Relaxed structures from a DFT study of cyclo[CH2CH2CH2CHCH] adsorbed on Ru(10-11)

They can include metastable forms and reference structures, such as a clean host or a free molecule. Learned potentials proposed many of the starting structures, and made any amorphous part.

A slab (C5H8Ru56), relaxed in rev-vdW-DF2 with the first 28 atoms held:
69
Lattice="9.7555 0 0 -4.8777 9.4871 0 0 0 25" pbc="T T F"
Ru 3.493 0 6
Ru 8.371 1.355 6
Ru 3.493 2.711 6
Ru -1.385 4.066 6
Ru 3.493 5.421 6
Ru -1.385 6.777 6
Ru 3.493 8.132 6
Ru 0.866 0 6.343
Ru 5.743 1.355 6.343
Ru 0.866 2.711 6.343
Ru 5.744 4.066 6.343
Ru 0.866 5.421 6.343
Ru 5.744 6.777 6.343
Ru 0.866 8.132 6.343
Ru 7.241 0 8.058
Ru 2.363 1.355 8.058
Ru 7.241 2.711 8.058
Ru 2.363 4.066 8.058
Ru -2.515 5.421 8.058
Ru 2.363 6.777 8.058
Ru -2.515 8.132 8.058
Ru 4.614 0 8.401
Ru -0.264 1.355 8.401
Ru 4.614 2.711 8.401
Ru -0.264 4.066 8.401
Ru 4.614 5.421 8.401
Ru -0.264 6.777 8.401
Ru 4.614 8.132 8.401
Ru 6.096 1.366 10.118
Ru 6.107 4.063 10.146
Ru 1.219 0.015 10.157
Ru 1.228 2.707 10.168
Ru 1.221 5.43 10.157
Ru 6.099 6.786 10.155
Ru 1.232 8.145 10.159
Ru 8.339 0.018 10.495
Ru 3.481 1.36 10.482
Ru -1.39 2.717 10.487
Ru 3.465 4.075 10.487
Ru -1.401 5.425 10.484
Ru 3.468 6.782 10.482
Ru -1.399 8.136 10.48
Ru 4.979 0.009 12.136
Ru 5.037 2.706 12.138
Ru 0.145 4.087 12.139
Ru 5.017 5.419 12.138
Ru 0.133 6.788 12.142
Ru 5.036 8.112 12.117
Ru 0.137 1.368 12.216
Ru 2.381 2.726 12.438
Ru 7.222 4.086 12.422
Ru 2.348 5.429 12.429
Ru -2.524 6.774 12.428
Ru -2.511 9.483 12.43
Ru 7.208 1.362 12.534
Ru 2.36 8.125 12.476
H -0.075 0.82 14.065
C 8.592 1.191 14.174
H 3.152 8.547 14.232
C 7.589 0.122 14.274
H -1.196 3.216 15.048
H 6.243 2.492 15.188
H 5.647 0.146 15.324
C 8.386 2.165 15.331
C 6.706 0.393 15.49
C 6.94 1.887 15.791
H -0.649 1.918 16.134
H 2.188 9.253 16.328
H 6.779 2.135 16.85

A slab (C5H8Ru56), relaxed in rev-vdW-DF2 with the first 28 atoms held:
69
Lattice="9.7555 0 0 -4.8777 9.4871 0 0 0 25" pbc="T T F"
Ru 3.493 0 6
Ru 8.371 1.355 6
Ru 3.493 2.711 6
Ru -1.385 4.066 6
Ru 3.493 5.421 6
Ru -1.385 6.777 6
Ru 3.493 8.132 6
Ru 0.866 0 6.343
Ru 5.743 1.355 6.343
Ru 0.866 2.711 6.343
Ru 5.744 4.066 6.343
Ru 0.866 5.421 6.343
Ru 5.744 6.777 6.343
Ru 0.866 8.132 6.343
Ru 7.241 0 8.058
Ru 2.363 1.355 8.058
Ru 7.241 2.711 8.058
Ru 2.363 4.066 8.058
Ru -2.515 5.421 8.058
Ru 2.363 6.777 8.058
Ru -2.515 8.132 8.058
Ru 4.614 0 8.401
Ru -0.264 1.355 8.401
Ru 4.614 2.711 8.401
Ru -0.264 4.066 8.401
Ru 4.614 5.421 8.401
Ru -0.264 6.777 8.401
Ru 4.614 8.132 8.401
Ru 1.231 8.143 10.145
Ru 1.231 0.005 10.175
Ru 6.099 1.358 10.156
Ru 1.218 2.718 10.152
Ru 6.096 4.072 10.154
Ru 1.223 5.433 10.157
Ru 6.105 6.784 10.15
Ru 8.364 0.014 10.479
Ru 3.461 1.352 10.493
Ru 8.352 2.725 10.489
Ru 3.471 4.064 10.489
Ru -1.413 5.428 10.499
Ru 3.483 6.778 10.481
Ru -1.401 8.122 10.473
Ru 5.022 0.007 12.127
Ru 0.121 1.378 12.146
Ru 5.007 2.709 12.144
Ru 0.13 4.082 12.15
Ru 5.006 5.421 12.14
Ru 0.154 6.781 12.135
Ru 4.965 8.134 12.13
Ru 7.227 1.363 12.431
Ru 2.338 2.741 12.425
Ru 7.217 4.062 12.43
Ru 2.352 5.429 12.432
Ru 2.349 8.141 12.426
Ru 2.378 0.021 12.537
Ru -2.525 6.756 12.476
C -2.302 8.15 14.313
H -2.888 7.16 14.356
C -3.109 9.322 14.599
H -0.144 7.793 14.688
H -4.2 9.241 14.689
H 4.525 0.726 14.766
C -1.047 8.197 15.179
H 2.434 1.793 15.375
C 3.962 0.195 15.557
C 2.512 0.715 15.595
H -1.231 7.578 16.077
H 4.5 0.348 16.503
H 2.069 0.557 16.596

A slab (C5H8Ru56), relaxed in rev-vdW-DF2 with the first 28 atoms held:
69
Lattice="9.7555 0 0 -4.8777 9.4871 0 0 0 25" pbc="T T F"
Ru 3.493 0 6
Ru 8.371 1.355 6
Ru 3.493 2.711 6
Ru -1.385 4.066 6
Ru 3.493 5.421 6
Ru -1.385 6.777 6
Ru 3.493 8.132 6
Ru 0.866 0 6.343
Ru 5.743 1.355 6.343
Ru 0.866 2.711 6.343
Ru 5.744 4.066 6.343
Ru 0.866 5.421 6.343
Ru 5.744 6.777 6.343
Ru 0.866 8.132 6.343
Ru 7.241 0 8.058
Ru 2.363 1.355 8.058
Ru 7.241 2.711 8.058
Ru 2.363 4.066 8.058
Ru -2.515 5.421 8.058
Ru 2.363 6.777 8.058
Ru -2.515 8.132 8.058
Ru 4.614 0 8.401
Ru -0.264 1.355 8.401
Ru 4.614 2.711 8.401
Ru -0.264 4.066 8.401
Ru 4.614 5.421 8.401
Ru -0.264 6.777 8.401
Ru 4.614 8.132 8.401
Ru 1.232 0.004 10.146
Ru 6.106 1.368 10.141
Ru 1.219 2.715 10.149
Ru 1.219 8.147 10.141
Ru 6.094 4.068 10.155
Ru 1.214 5.426 10.153
Ru 6.087 6.792 10.162
Ru 8.36 0.011 10.502
Ru 3.473 1.36 10.488
Ru 8.352 2.709 10.488
Ru 3.473 4.07 10.489
Ru -1.413 5.431 10.483
Ru 3.474 6.793 10.489
Ru -1.407 8.136 10.486
Ru 5.018 0.009 12.142
Ru 0.133 4.084 12.131
Ru 5.008 5.421 12.144
Ru 0.126 6.785 12.145
Ru 0.143 1.364 12.221
Ru 5.018 2.711 12.152
Ru 5.014 8.126 12.189
Ru 2.375 2.756 12.426
Ru 7.211 4.088 12.427
Ru 2.335 5.434 12.423
Ru -2.514 6.75 12.426
Ru 2.307 8.114 12.41
Ru 7.218 1.363 12.487
Ru -2.463 9.478 12.453
C 0.164 0.133 14.024
H 4.568 8.572 14.065
C 8.939 1.22 14.159
H 7.858 0.863 14.299
H 2.34 0.165 14.633
H 1.745 2.484 14.748
C 1.302 0.367 15.018
H -0.519 3.233 15.016
C -0.346 2.172 15.256
C 1.148 1.841 15.434
H -3.686 9.163 15.873
H -0.903 1.947 16.184
H 1.517 2.036 16.45

A slab (C5H8Ru56), relaxed in rev-vdW-DF2 with the first 28 atoms held:
69
Lattice="9.7555 0 0 -4.8777 9.4871 0 0 0 25" pbc="T T F"
Ru 3.493 0 6
Ru 8.371 1.355 6
Ru 3.493 2.711 6
Ru -1.385 4.066 6
Ru 3.493 5.421 6
Ru -1.385 6.777 6
Ru 3.493 8.132 6
Ru 0.866 0 6.343
Ru 5.743 1.355 6.343
Ru 0.866 2.711 6.343
Ru 5.744 4.066 6.343
Ru 0.866 5.421 6.343
Ru 5.744 6.777 6.343
Ru 0.866 8.132 6.343
Ru 7.241 0 8.058
Ru 2.363 1.355 8.058
Ru 7.241 2.711 8.058
Ru 2.363 4.066 8.058
Ru -2.515 5.421 8.058
Ru 2.363 6.777 8.058
Ru -2.515 8.132 8.058
Ru 4.614 0 8.401
Ru -0.264 1.355 8.401
Ru 4.614 2.711 8.401
Ru -0.264 4.066 8.401
Ru 4.614 5.421 8.401
Ru -0.264 6.777 8.401
Ru 4.614 8.132 8.401
Ru 1.215 0.007 10.117
Ru 6.106 6.794 10.148
Ru 6.097 1.355 10.155
Ru 1.233 2.711 10.159
Ru 6.099 4.072 10.155
Ru 1.221 5.428 10.158
Ru 1.227 8.15 10.168
Ru 8.358 0.006 10.482
Ru 3.462 1.346 10.498
Ru 8.355 2.719 10.48
Ru 3.469 4.069 10.485
Ru -1.404 5.428 10.484
Ru 3.469 6.781 10.486
Ru -1.394 8.136 10.484
Ru 0.099 1.366 12.136
Ru 5.036 2.738 12.118
Ru 0.137 4.07 12.141
Ru 5.013 5.436 12.139
Ru 0.145 6.767 12.137
Ru 5.038 8.152 12.139
Ru 0.136 9.483 12.218
Ru 7.243 1.366 12.428
Ru 7.232 4.081 12.427
Ru 2.348 5.43 12.431
Ru -2.533 6.767 12.42
Ru 2.382 8.128 12.437
Ru 2.33 0.012 12.531
Ru 2.362 2.731 12.478
H 4.8 0.548 14.067
C 3.713 0.171 14.174
H 3.138 2.301 14.243
C 2.704 1.235 14.278
H -1.187 7.63 15.04
H -3.508 8.341 15.179
H 0.761 1.196 15.324
C -1.367 8.679 15.326
C 1.821 0.954 15.491
C -2.815 8.948 15.786
H -0.649 8.926 16.131
H 2.175 1.579 16.332
H -2.976 8.694 16.843

A slab (C5H8Ru56), relaxed in rev-vdW-DF2 with the first 28 atoms held:
69
Lattice="9.7555 0 0 -4.8777 9.4871 0 0 0 25" pbc="T T F"
Ru 3.493 0 6
Ru 8.371 1.355 6
Ru 3.493 2.711 6
Ru -1.385 4.066 6
Ru 3.493 5.421 6
Ru -1.385 6.777 6
Ru 3.493 8.132 6
Ru 0.866 0 6.343
Ru 5.743 1.355 6.343
Ru 0.866 2.711 6.343
Ru 5.744 4.066 6.343
Ru 0.866 5.421 6.343
Ru 5.744 6.777 6.343
Ru 0.866 8.132 6.343
Ru 7.241 0 8.058
Ru 2.363 1.355 8.058
Ru 7.241 2.711 8.058
Ru 2.363 4.066 8.058
Ru -2.515 5.421 8.058
Ru 2.363 6.777 8.058
Ru -2.515 8.132 8.058
Ru 4.614 0 8.401
Ru -0.264 1.355 8.401
Ru 4.614 2.711 8.401
Ru -0.264 4.066 8.401
Ru 4.614 5.421 8.401
Ru -0.264 6.777 8.401
Ru 4.614 8.132 8.401
Ru 6.101 1.361 10.145
Ru 6.098 4.068 10.145
Ru 1.214 5.435 10.149
Ru 6.104 6.78 10.139
Ru 1.233 0.009 10.155
Ru 1.217 2.718 10.157
Ru 1.23 8.14 10.151
Ru 8.381 0.011 10.497
Ru 3.473 1.361 10.484
Ru -1.392 2.714 10.491
Ru 3.466 4.071 10.479
Ru -1.407 5.433 10.503
Ru 3.499 6.794 10.485
Ru -1.41 8.135 10.49
Ru 5.022 0.005 12.126
Ru 5.012 2.707 12.143
Ru 4.998 5.399 12.13
Ru 0.139 1.394 12.187
Ru 0.127 4.083 12.152
Ru 0.131 6.789 12.15
Ru 5.004 8.102 12.166
Ru 7.21 1.36 12.418
Ru 2.364 2.799 12.415
Ru 7.21 4.051 12.423
Ru 2.336 5.446 12.418
Ru -2.513 6.724 12.448
Ru 2.328 8.139 12.418
Ru 2.398 0.06 12.519
H 3.237 0.102 14.221
C 0.953 0.163 14.17
H 0.256 1.022 14.345
C 5.266 8.286 14.276
H -2.75 6.822 14.419
H 4.239 8.222 14.671
C 2.276 0.219 14.908
C -3.469 7.446 15.047
H 2.477 1.18 15.4
H 5.812 6.681 15.679
C -2.618 8.469 15.819
H -1.613 8.099 16.069
H -3.132 8.739 16.756
